Relaxed surfaces of YOs2B2 (Fddd)

Miller indices refer to the conventional cell with roughly a = 6.5 Å, b = 8.9 Å, c = 9.9 Å. A slab's termination, or an adsorbate's site, needn't be the most stable one. Unless it was free, the lattice is the bulk crystal's, which may come from another functional.

A (111) slab (8 B, 8 Os and 4 Y atoms), relaxed in r2SCAN:
20
Lattice="5.5753 0 0 -2.0181 5.5601 0 0 0 23.517" pbc="T T F"
Y 4.29 1.173 7.817
B 2.861 3.41 8.064
Os 1.461 1.949 8.279
B 2.158 0.287 9.191
Os -1.211 4.179 9.203
Os 1.58 4.373 9.422
B 0.1 2.711 9.72
Os 0.582 0.906 10.65
B 2.982 4.708 10.89
Y 3.412 1.971 11.222
Y 0.624 3.985 12.295
B 1.054 1.248 12.627
Os 3.454 5.049 12.868
B 3.936 3.245 13.797
Os 2.457 1.583 14.095
B 3.897 0.108 14.326
Os -0.328 1.777 14.314
Os 2.575 4.006 15.238
B 1.176 2.546 15.453
Y -0.253 4.783 15.7

A (111) slab with N added as an adsorbate (8 B, 1 N, 8 Os and 4 Y atoms), relaxed in r2SCAN with the first 11 atoms held:
21
Lattice="5.5753 0 0 -2.0181 5.5601 0 0 0 23.517" pbc="T T F"
Y 4.29 1.173 6.567
B 2.861 3.41 6.814
Os 1.461 1.949 7.029
B 2.158 0.287 7.941
Os -1.211 4.179 7.953
Os 1.58 4.373 8.172
B 0.1 2.711 8.47
Os 0.582 0.906 9.4
B 2.982 4.708 9.64
Y 3.412 1.971 9.972
Y 0.624 3.985 11.045
B 1.137 1.157 11.39
Os 3.39 5.018 11.658
B 3.968 3.277 12.563
Os 2.592 1.64 12.817
Os -0.2 1.85 12.95
B 4.023 0.164 13.107
B 1.235 2.522 14.138
Os 2.637 4.024 14.169
Y -0.124 4.921 14.5
N 3.489 4.47 15.592

A (111) slab with N added as an adsorbate (8 B, 1 N, 8 Os and 4 Y atoms), relaxed in r2SCAN with the first 11 atoms held:
21
Lattice="5.5753 0 0 -2.0181 5.5601 0 0 0 23.517" pbc="T T F"
Y 4.29 1.173 6.567
B 2.861 3.41 6.814
Os 1.461 1.949 7.029
B 2.158 0.287 7.941
Os -1.211 4.179 7.953
Os 1.58 4.373 8.172
B 0.1 2.711 8.47
Os 0.582 0.906 9.4
B 2.982 4.708 9.64
Y 3.412 1.971 9.972
Y 0.624 3.985 11.045
B 1.072 1.211 11.425
Os 3.409 5.024 11.606
B 3.979 3.323 12.642
Os 2.502 1.714 12.877
B 3.882 0.178 13.013
Os -0.297 1.789 13.015
Os 2.555 4.149 14.04
B 1.041 2.47 14.386
Y -0.301 4.912 14.46
N 1.288 3.464 15.352
